Relaxed point defects in Ca3MoO6 (P21/c)

Each is one defect in a periodic cell, named by the atoms that it adds and removes. Nearby atoms may have rearranged, and its site needn't be the most stable one. Unless it was free, the lattice is the bulk crystal's, which may come from another functional.

Ca in place of one Mo atom (Ca25Mo7O48, charge -3, atomic moments summing to 0.8 μB), loosely relaxed in r2SCAN:
80
Lattice="-11.026 0 0.0413 -5.5107 5.8118 -7.9532 -5.5107 -5.8118 -7.9532" pbc="T T T"
Ca -16.559 -0.003 -15.852
O -11.736 0.398 -13.993
Ca -19.487 -0.39 -13.776
Ca -13.793 -0.344 -13.768
O -17.228 0.308 -13.675
O -9.976 -1.871 -12.543
O -15.665 -1.612 -12.502
O -15.014 1.043 -12.356
O -9.223 1.143 -12.43
Mo -16.54 -0.001 -11.9
Ca -11.024 0.004 -11.916
O -12.837 -1.131 -11.434
O -18.066 -1.04 -11.441
O -17.414 1.613 -11.299
O -12.08 1.869 -11.283
Ca -11.152 -2.475 -10.068
O -15.85 -0.306 -10.124
Ca -8.247 0.343 -10.055
Ca -13.59 0.39 -10.028
Ca -11.117 3.232 -9.878
Ca -16.634 -2.512 -9.832
O -10.304 -0.399 -9.846
Ca -16.644 3.268 -9.816
O -14.443 -3.231 -9.713
O -8.948 -3.2 -9.714
O -14.471 2.58 -9.682
O -8.886 2.608 -9.727
O -6.755 -3.943 -8.458
O -7.336 -1.298 -8.515
O -12.851 4.492 -8.541
O -7.334 4.496 -8.54
O -12.18 -3.876 -8.375
O -12.939 -1.269 -8.444
O -12.227 1.878 -8.304
O -6.705 1.879 -8.343
Mo -13.779 -2.905 -7.926
Mo -8.268 -2.908 -7.941
Ca -16.512 0.003 -7.945
Ca -11.058 -0.041 -7.858
Mo -13.782 2.905 -7.921
Mo -8.269 2.906 -7.944
O -15.379 -1.935 -7.477
O -15.338 3.935 -7.534
O -9.836 3.928 -7.55
O -14.62 -4.545 -7.414
O -9.199 -4.516 -7.366
O -9.779 -1.87 -7.426
O -9.202 1.314 -7.351
O -14.713 1.32 -7.3
O -7.586 -2.613 -6.17
O -13.095 3.232 -6.159
O -7.653 3.203 -6.163
O -13.12 -2.579 -6.138
Ca -10.928 -3.299 -6.011
Ca -10.922 2.54 -6.032
Ca -5.421 2.579 -6.003
Ca -13.935 -0.378 -5.895
Ca -8.317 -0.377 -5.933
Ca -5.375 -3.337 -5.831
O -6.091 0.287 -5.786
O -11.765 0.349 -5.689
O -10.17 -1.603 -4.58
O -4.569 -1.588 -4.488
O -9.481 0.99 -4.445
O -3.908 0.965 -4.317
Mo -5.514 0 -3.967
Ca -8.332 2.879 -3.972
Ca -13.723 -2.881 -3.922
Ca -8.313 -2.869 -3.948
Mo -11.026 0 -3.948
Ca -13.739 2.871 -3.942
O -7.118 -0.964 -3.613
O -12.574 -0.989 -3.453
O -6.458 1.59 -3.45
O -11.881 1.603 -3.313
O -10.288 -0.351 -2.206
O -4.936 -0.287 -2.148
Ca -8.118 0.38 -1.993
Ca -2.71 0.377 -2.003
Ca -10.994 0.038 -0.038

Mo in place of one O atom (Ca24Mo9O47, charge +2), loosely relaxed in r2SCAN:
80
Lattice="-11.026 0 0.0413 -5.5107 5.8118 -7.9532 -5.5107 -5.8118 -7.9532" pbc="T T T"
Ca -13.884 -0.294 -13.796
Ca -19.297 -0.296 -13.69
O -11.666 0.261 -13.717
O -17.098 0.336 -13.643
O -10.116 -1.598 -12.522
O -15.62 -1.579 -12.449
O -9.432 0.994 -12.25
O -14.976 1.079 -12.197
Mo -11.006 -0.045 -11.953
Ca -13.8 -2.811 -11.855
Mo -16.534 -0.011 -11.866
Ca -8.245 2.884 -11.834
O -18.132 -1.05 -11.569
O -12.646 -0.892 -11.535
O -11.894 1.745 -11.528
O -17.452 1.51 -11.163
Ca -13.552 0.801 -10.265
O -10.479 -0.291 -10.147
Ca -16.818 -2.681 -9.984
O -15.867 -0.523 -10.011
Ca -8.247 0.312 -10.047
Ca -11.026 3.313 -10.031
O -8.88 -3.251 -9.765
Ca -11.07 -2.627 -9.816
O -14.422 2.798 -9.774
Ca -16.671 3.259 -9.785
O -14.493 -3.109 -9.708
O -8.917 2.562 -9.702
Mo -14.378 -1.248 -8.741
O -7.366 -1.349 -8.649
O -12.262 -4.11 -8.472
O -12.297 1.98 -8.489
O -7.394 4.517 -8.479
O -12.938 4.714 -8.459
O -6.736 -3.981 -8.355
O -12.533 -1.512 -8.406
O -6.739 1.944 -8.258
Mo -13.69 3.156 -8.053
Mo -8.262 -2.896 -7.959
Ca -11.024 0.079 -7.954
Ca -10.944 -5.778 -7.94
Ca -5.808 0.031 -7.9
Mo -8.332 2.939 -7.913
Ca -5.507 5.763 -7.908
O -14.552 0.434 -7.793
Mo -13.704 -3.151 -7.672
O -9.806 -1.863 -7.58
O -15.426 3.656 -7.558
O -9.937 3.889 -7.571
O -9.201 -4.46 -7.314
O -9.222 1.325 -7.328
O -14.861 -4.532 -7.122
O -7.593 -2.496 -6.209
O -13.204 3.14 -6.239
O -7.747 3.269 -6.113
Ca -10.842 -3.231 -5.97
O -13.075 -2.772 -5.94
Ca -8.462 -0.284 -5.884
Ca -10.905 2.546 -5.91
Ca -5.598 2.555 -5.926
Ca -5.492 -3.329 -5.823
Ca -13.778 -0.441 -5.755
O -6.248 0.293 -5.75
O -11.604 0.3 -5.749
O -4.012 1.056 -4.571
O -10.09 -1.559 -4.549
O -4.572 -1.585 -4.533
O -9.471 1.07 -4.271
Ca -8.254 -2.76 -4.042
Mo -5.504 0.042 -3.985
Ca -2.821 2.864 -4.035
Mo -11.02 -0.009 -3.931
O -12.563 -1.044 -3.513
O -7.051 -0.964 -3.505
O -12.045 1.565 -3.475
O -6.401 1.681 -3.482
O -4.831 -0.22 -2.216
O -10.413 -0.269 -2.137
Ca -8.196 0.509 -2.123
Ca -2.592 0.36 -1.996

Mo in place of one O atom (Ca24Mo9O47, charge +4), loosely relaxed in r2SCAN:
80
Lattice="-11.026 0 0.0413 -5.5107 5.8118 -7.9532 -5.5107 -5.8118 -7.9532" pbc="T T T"
Ca -13.794 -0.273 -13.849
O -11.565 0.271 -13.752
Ca -19.41 -0.44 -13.705
O -17.244 0.454 -13.683
O -15.668 -1.522 -12.503
O -10.106 -1.622 -12.43
O -9.388 0.961 -12.254
O -15.025 1.076 -12.252
Mo -16.599 0.026 -12.02
Mo -10.995 -0.021 -11.969
Ca -13.862 -2.773 -11.794
Ca -19.216 2.823 -11.844
O -18.107 -1.057 -11.558
O -12.65 -0.888 -11.624
O -11.884 1.766 -11.587
O -17.418 1.431 -11.057
Ca -13.483 0.769 -10.311
O -10.563 -0.216 -10.141
Ca -16.934 -2.635 -9.98
O -15.753 -0.601 -9.994
Ca -8.31 0.279 -10.037
Ca -10.948 3.29 -10.034
Ca -10.985 -2.601 -9.921
O -8.784 -3.225 -9.779
Ca -16.725 3.281 -9.756
O -8.786 2.591 -9.728
O -14.517 2.675 -9.684
O -14.623 -3.086 -9.526
Mo -14.457 -1.201 -8.715
O -12.244 -4.129 -8.61
O -7.373 -1.305 -8.588
O -12.898 4.698 -8.562
O -12.579 -1.576 -8.503
O -12.332 1.941 -8.517
O -7.419 4.579 -8.372
O -6.683 -3.913 -8.26
O -6.66 2.069 -8.122
Mo -13.662 3.183 -8.071
Mo -8.263 -2.886 -7.948
Ca -11.086 0.046 -7.935
Ca -5.833 0.112 -7.918
Mo -8.337 2.94 -7.901
Ca -16.506 5.794 -7.907
Mo -13.575 -3.268 -7.707
O -9.841 -1.869 -7.642
O -14.536 0.256 -7.636
O -9.979 3.851 -7.643
O -15.341 3.744 -7.458
O -9.221 -4.464 -7.356
O -9.211 1.292 -7.413
O -14.708 -4.612 -7.177
O -13.121 3.129 -6.264
O -7.701 -2.52 -6.157
O -13.075 -2.642 -6.068
O -7.886 3.238 -6.056
Ca -10.74 -3.17 -5.986
Ca -10.849 2.52 -5.95
Ca -8.456 -0.27 -5.888
Ca -5.678 2.607 -5.883
Ca -5.547 -3.251 -5.839
O -6.225 0.264 -5.76
O -11.584 0.301 -5.722
Ca -13.749 -0.375 -5.553
O -4.531 -1.58 -4.501
O -10.082 -1.547 -4.547
O -4.052 1.1 -4.54
O -9.476 1.092 -4.239
Ca -8.295 -2.752 -3.963
Mo -5.527 0.048 -3.985
Ca -13.807 2.834 -4.032
Mo -11.008 -0.008 -3.904
O -12.556 -1.075 -3.499
O -7.051 -0.982 -3.524
O -6.469 1.678 -3.499
O -12.054 1.519 -3.426
O -4.858 -0.202 -2.216
Ca -8.21 0.466 -2.197
O -10.38 -0.319 -2.134
Ca -2.626 0.332 -1.969
Ca -5.431 0.001 0.004

Mo in place of one O atom (Ca24Mo9O47, charge +6), loosely relaxed in r2SCAN:
80
Lattice="-11.026 0 0.0413 -5.5107 5.8118 -7.9532 -5.5107 -5.8118 -7.9532" pbc="T T T"
Ca -13.763 -0.219 -13.859
O -11.51 0.185 -13.753
O -17.418 0.57 -13.742
Ca -19.569 -0.571 -13.61
O -15.734 -1.456 -12.503
O -10.111 -1.654 -12.266
O -15.113 1.1 -12.302
O -9.434 0.957 -12.169
Mo -16.691 0.08 -12.149
Mo -11.063 0.024 -11.933
Ca -19.15 2.759 -11.927
Ca -13.896 -2.728 -11.786
O -18.127 -1.045 -11.581
O -12.717 -0.871 -11.626
O -11.958 1.747 -11.596
O -17.375 1.31 -10.918
Ca -13.498 0.712 -10.196
Ca -10.754 -2.637 -10.093
O -10.69 -0.225 -10.094
Ca -10.854 3.284 -10.103
Ca -17.084 -2.569 -10.03
Ca -8.41 0.233 -10.026
O -8.553 -3.21 -9.843
O -15.496 -0.785 -9.819
O -8.646 2.618 -9.785
Ca -16.784 3.335 -9.834
O -14.623 2.566 -9.53
O -14.371 -3.231 -9.361
O -12.92 4.809 -8.677
O -12.295 2.059 -8.557
O -11.901 -3.899 -8.458
O -7.337 -1.227 -8.529
Mo -14.532 -1.532 -8.428
O -7.483 4.695 -8.39
O -13.148 -0.494 -8.204
O -6.5 -3.721 -8.131
Ca -5.84 0.296 -8.1
Mo -13.621 3.284 -8.088
Mo -8.206 -2.879 -7.96
O -6.539 2.305 -8.026
Ca -10.902 5.762 -7.972
Ca -10.978 0.13 -7.915
Mo -8.298 2.993 -7.945
O -9.825 -1.865 -7.824
O -10.005 3.793 -7.767
Mo -13.438 -3.665 -7.603
O -9.143 -4.483 -7.493
O -9.057 1.268 -7.516
O -15.238 3.861 -7.337
O -14.726 -4.74 -7.062
O -15.575 -1.426 -7.041
O -13.006 3.189 -6.314
O -12.98 -2.606 -6.183
Ca -10.623 -3.118 -6.118
O -7.867 -2.585 -6.117
O -8.011 3.293 -6.057
Ca -10.749 2.552 -5.98
Ca -8.326 -0.26 -5.907
Ca -5.661 -3.184 -5.827
O -6.102 0.38 -5.845
Ca -5.758 2.755 -5.825
O -11.586 0.37 -5.737
Ca -13.7 -0.419 -5.574
O -10.076 -1.516 -4.625
O -3.949 1.041 -4.501
O -4.5 -1.6 -4.401
O -9.447 1.117 -4.291
Mo -5.5 0.043 -4.073
Ca -13.725 2.783 -4.146
Ca -8.391 -2.756 -3.874
Mo -10.978 0.011 -3.948
O -7.065 -0.986 -3.764
O -12.527 -1.098 -3.565
O -6.477 1.697 -3.548
O -12.004 1.506 -3.399
Ca -8.15 0.42 -2.395
O -10.312 -0.343 -2.188
O -4.981 -0.14 -2.238
Ca -2.724 0.284 -2.109
Ca -11.034 0.015 -0.022

Mo in place of one O atom (Ca24Mo9O47, charge +8), loosely relaxed in r2SCAN:
80
Lattice="-11.026 0 0.0413 -5.5107 5.8118 -7.9532 -5.5107 -5.8118 -7.9532" pbc="T T T"
O -17.164 0.437 -13.89
Ca -19.272 -0.619 -13.766
Ca -13.77 -0.377 -13.845
O -11.619 0.458 -13.787
O -10.08 -1.599 -12.643
O -15.559 -1.535 -12.352
O -9.27 0.912 -12.392
O -14.977 1.039 -12.36
Mo -16.561 0.075 -12.225
Mo -10.891 -0.003 -12.144
Ca -8.391 -2.914 -11.89
O -18.014 -1.091 -11.75
O -12.524 -0.953 -11.718
O -11.766 1.808 -11.627
O -17.397 1.438 -11.289
Ca -8.249 0.294 -10.29
Ca -13.053 0.629 -10.271
Ca -16.85 -2.68 -10.195
O -10.58 -0.161 -10.245
Ca -11.044 -2.491 -9.997
O -15.579 -0.366 -9.939
Ca -16.553 3.162 -9.864
Ca -10.95 3.208 -9.911
O -9.054 -3.465 -9.816
O -8.795 2.505 -9.754
O -14.349 2.443 -9.661
O -7.422 -1.52 -9.066
O -12.517 -3.867 -8.639
O -6.771 -3.987 -8.472
O -13.141 -1.071 -8.455
O -7.37 4.5 -8.476
O -12.725 4.584 -8.46
Mo -14.889 -0.697 -8.397
O -12.246 1.795 -8.377
O -6.53 2.016 -8.283
Mo -8.327 -2.971 -8.137
Mo -13.595 3.08 -8.06
Ca -10.774 0.062 -7.951
Mo -8.215 2.9 -7.979
O -15.454 -2.41 -7.946
O -10.039 -2.055 -7.88
Ca -5.562 5.743 -7.908
Ca -6.795 -0.025 -7.614
O -15.234 3.815 -7.608
O -9.889 3.76 -7.608
Mo -13.713 -3.294 -7.521
O -8.845 1.084 -7.429
O -9.101 -4.496 -7.284
O -14.577 -4.749 -7.183
O -15.255 0.532 -7.25
O -7.792 -2.208 -6.414
O -13.26 2.827 -6.224
O -7.683 3.202 -6.17
O -12.951 -2.651 -6.1
Ca -5.447 2.507 -6.143
Ca -10.584 -3.1 -5.961
Ca -10.89 2.565 -5.861
Ca -5.752 -3.05 -5.783
O -11.208 0.216 -5.698
O -6.424 0.461 -5.554
Ca -8.601 -0.19 -5.488
Ca -13.55 0.03 -5.486
O -4.429 -1.417 -4.827
O -4.119 1.191 -4.513
O -10.037 -1.608 -4.266
Ca -8.238 -2.893 -3.962
Mo -5.482 0.032 -3.985
Ca -8.089 2.93 -4.043
Ca -2.797 -2.875 -3.948
O -9.504 1.218 -3.886
Mo -11.013 -0.029 -3.774
O -12.57 -1.051 -3.563
O -6.975 -1.138 -3.571
O -12.17 1.487 -3.57
O -6.463 1.519 -3.184
O -4.765 -0.421 -2.282
Ca -8.127 0.188 -2.177
O -10.422 -0.286 -2.031
Ca -2.605 0.26 -2.002
Ca -5.28 0.039 -0.132

Mo in place of one O atom (Ca24Mo9O47, charge +3, atomic moments summing to 0.9 μB), loosely relaxed in r2SCAN:
80
Lattice="-11.026 0 0.0413 -5.5107 5.8118 -7.9532 -5.5107 -5.8118 -7.9532" pbc="T T T"
Ca -13.844 -0.289 -13.825
Ca -19.35 -0.378 -13.686
O -11.623 0.259 -13.73
O -17.163 0.386 -13.651
O -15.644 -1.551 -12.469
O -10.11 -1.607 -12.474
O -9.414 0.983 -12.257
O -14.997 1.081 -12.228
Mo -11.004 -0.026 -11.953
Mo -16.559 0.005 -11.926
Ca -8.231 2.863 -11.851
Ca -13.831 -2.796 -11.819
O -18.117 -1.048 -11.554
O -12.644 -0.892 -11.561
O -11.89 1.749 -11.547
O -17.437 1.488 -11.125
Ca -13.545 0.794 -10.29
O -10.506 -0.262 -10.14
Ca -16.872 -2.651 -9.973
O -15.819 -0.538 -10.003
Ca -8.271 0.305 -10.03
Ca -10.997 3.308 -10.029
Ca -11.03 -2.611 -9.876
O -8.837 -3.233 -9.766
Ca -16.692 3.272 -9.769
O -8.866 2.582 -9.712
O -14.459 2.763 -9.744
O -14.559 -3.116 -9.629
Mo -14.402 -1.238 -8.735
O -12.277 -4.14 -8.566
O -7.366 -1.324 -8.609
O -12.305 1.97 -8.509
O -12.922 4.706 -8.498
O -12.551 -1.569 -8.416
O -7.406 4.546 -8.428
O -6.715 -3.955 -8.309
O -6.71 1.996 -8.201
Mo -13.676 3.163 -8.061
Ca -10.943 -5.794 -7.943
Mo -8.262 -2.888 -7.947
Ca -11.058 0.064 -7.95
Ca -5.799 0.072 -7.912
Mo -8.337 2.94 -7.904
Ca -5.495 5.771 -7.924
O -14.519 0.393 -7.773
Mo -13.624 -3.235 -7.691
O -9.815 -1.86 -7.589
O -9.957 3.879 -7.591
O -15.392 3.688 -7.513
O -9.227 1.312 -7.369
O -9.218 -4.456 -7.326
O -14.777 -4.587 -7.149
O -7.624 -2.508 -6.185
O -13.168 3.13 -6.246
O -7.811 3.251 -6.083
Ca -10.788 -3.201 -5.956
O -13.085 -2.726 -6.006
Ca -8.458 -0.278 -5.897
Ca -10.883 2.531 -5.927
Ca -5.638 2.58 -5.9
Ca -5.502 -3.304 -5.841
O -6.233 0.278 -5.755
Ca -13.781 -0.393 -5.682
O -11.604 0.294 -5.744
O -4.026 1.078 -4.553
O -10.082 -1.553 -4.541
O -4.553 -1.581 -4.53
O -9.474 1.074 -4.263
Ca -8.26 -2.753 -4.015
Mo -5.514 0.047 -3.986
Ca -2.803 2.85 -4.046
Mo -11.022 -0.007 -3.927
O -12.574 -1.049 -3.525
O -7.041 -0.976 -3.508
O -12.038 1.557 -3.461
O -6.435 1.677 -3.492
O -4.836 -0.208 -2.217
Ca -8.224 0.469 -2.171
O -10.421 -0.288 -2.137
Ca -2.6 0.354 -1.984

Mo in place of one O atom (Ca24Mo9O47, charge +5, atomic moments summing to 0.8 μB), loosely relaxed in r2SCAN:
80
Lattice="-11.026 0 0.0413 -5.5107 5.8118 -7.9532 -5.5107 -5.8118 -7.9532" pbc="T T T"
Ca -13.735 -0.22 -13.899
O -11.481 0.23 -13.77
O -17.412 0.556 -13.68
Ca -19.555 -0.559 -13.644
O -15.728 -1.467 -12.546
O -10.099 -1.654 -12.282
O -15.091 1.082 -12.276
O -9.395 0.963 -12.204
Mo -16.67 0.052 -12.098
Ca -19.139 2.76 -11.954
Mo -11.019 0.015 -11.942
Ca -13.929 -2.696 -11.715
O -12.677 -0.858 -11.739
O -11.958 1.761 -11.6
O -18.085 -1.068 -11.502
O -17.373 1.326 -10.903
Ca -13.517 0.692 -10.286
O -10.593 -0.142 -10.129
Ca -10.877 3.224 -10.065
Ca -10.868 -2.614 -10.022
Ca -8.362 0.25 -9.974
Ca -16.97 -2.636 -9.93
O -15.54 -0.791 -9.892
O -8.614 -3.18 -9.805
O -8.64 2.642 -9.784
Ca -16.832 3.336 -9.789
O -14.674 2.521 -9.533
O -14.615 -3.249 -9.322
O -12.638 -1.255 -9.029
O -12.944 4.668 -8.68
O -12.171 -4.069 -8.572
Mo -14.351 -1.343 -8.547
O -12.374 1.922 -8.534
O -7.297 -1.248 -8.431
O -7.491 4.687 -8.313
O -6.585 -3.794 -8.098
Ca -5.729 0.324 -8.13
Mo -13.678 3.178 -8.065
O -6.594 2.255 -8.003
Mo -8.245 -2.871 -7.949
Ca -11.095 0.05 -7.916
Mo -8.34 2.971 -7.918
Ca -10.987 5.745 -7.941
O -9.866 -1.871 -7.793
O -10.049 3.775 -7.771
Mo -13.596 -3.527 -7.624
O -9.218 -4.5 -7.502
O -9.143 1.254 -7.531
O -14.573 0.064 -7.448
O -15.284 3.826 -7.328
O -14.811 -4.627 -6.949
O -13.043 3.142 -6.284
O -12.963 -2.507 -6.24
Ca -10.637 -3.152 -6.084
O -7.927 -2.617 -6.085
Ca -10.767 2.519 -5.971
O -8.056 3.244 -6.037
Ca -8.339 -0.259 -5.918
O -6.082 0.292 -5.858
Ca -5.702 -3.222 -5.81
Ca -5.778 2.717 -5.795
O -11.571 0.352 -5.705
Ca -13.702 -0.354 -5.426
O -10.112 -1.531 -4.607
O -4.512 -1.608 -4.496
O -3.993 1.073 -4.363
O -9.459 1.124 -4.245
Mo -5.526 0.022 -4.067
Ca -13.722 2.81 -4.073
Mo -10.961 0.003 -3.9
Ca -8.416 -2.736 -3.832
O -7.108 -0.971 -3.742
O -6.505 1.694 -3.581
O -12.524 -1.106 -3.479
O -12.029 1.475 -3.344
Ca -8.111 0.455 -2.307
O -10.267 -0.379 -2.165
O -5.019 -0.23 -2.229
Ca -2.769 0.29 -2.025
Ca -11.005 0.015 -0.009

Mo in place of one Ca atom (Ca23Mo9O48, charge +4), loosely relaxed in r2SCAN:
80
Lattice="-11.026 0 0.0413 -5.5107 5.8118 -7.9532 -5.5107 -5.8118 -7.9532" pbc="T T T"
O -11.499 0.155 -14.042
Ca -19.422 -0.342 -13.945
Ca -13.778 -0.347 -13.903
O -17.171 0.265 -13.712
O -15.578 -1.608 -12.512
O -10.081 -1.596 -12.482
O -9.504 1.039 -12.447
O -14.956 0.995 -12.292
Ca -13.781 -2.903 -11.907
Mo -16.532 -0.059 -11.934
Mo -10.91 -0.046 -11.822
O -12.54 -0.972 -11.644
O -18.083 -1.053 -11.506
O -11.916 1.565 -11.499
O -17.45 1.594 -11.402
Ca -13.789 0.364 -10.178
O -15.953 -0.338 -10.117
O -10.3 -0.314 -10.119
Ca -7.996 0.344 -10.007
Ca -11.026 3.305 -10.044
Ca -11.022 -2.686 -9.91
Ca -16.664 3.292 -9.89
Ca -16.664 -2.632 -9.771
O -14.421 -3.175 -9.712
O -8.794 -3.236 -9.689
O -14.432 2.649 -9.705
O -8.805 2.63 -9.682
O -12.829 -1.23 -8.618
O -7.312 -1.406 -8.478
O -12.893 4.526 -8.466
O -12.147 1.938 -8.379
O -6.574 -4.225 -8.304
O -12.32 -3.938 -8.323
O -6.691 1.915 -8.335
O -7.064 4.689 -8.31
Mo -13.708 -2.708 -8.047
Mo -13.668 2.87 -8.001
Ca -11.028 -5.807 -7.937
Mo -8.386 -2.868 -7.866
Ca -16.525 -0.006 -7.911
Ca -11.015 0.014 -7.94
Mo -16.532 5.803 -7.909
Mo -8.306 2.749 -7.834
O -14.999 -4.749 -7.562
O -9.718 3.96 -7.56
O -15.482 4.19 -7.556
O -15.351 -1.943 -7.538
O -9.897 -1.921 -7.502
O -9.173 -4.512 -7.382
O -14.72 1.395 -7.385
O -9.208 1.262 -7.27
O -13.221 -2.614 -6.203
O -7.618 -2.646 -6.163
O -13.241 3.224 -6.176
Ca -5.379 2.616 -6.074
O -7.623 3.168 -6.145
Ca -5.392 -3.301 -5.977
Ca -11 2.696 -5.997
Ca -11.002 -3.306 -5.825
Ca -14.03 -0.332 -5.832
O -11.73 0.336 -5.757
O -6.087 0.326 -5.754
Ca -8.257 -0.344 -5.705
O -4.594 -1.595 -4.464
O -10.13 -1.561 -4.379
O -3.97 1.062 -4.359
O -9.499 0.971 -4.212
Mo -11.133 0.049 -4.053
Ca -8.269 -2.9 -3.957
Ca -13.779 -2.913 -3.947
Mo -5.518 0.056 -3.931
Ca -13.771 2.902 -3.936
O -7.093 -0.991 -3.571
O -12.557 -1.035 -3.463
O -11.958 1.587 -3.368
O -6.469 1.612 -3.369
O -4.875 -0.262 -2.157
Ca -8.286 0.345 -1.963
Ca -2.614 0.321 -1.919
O -10.565 -0.184 -1.825
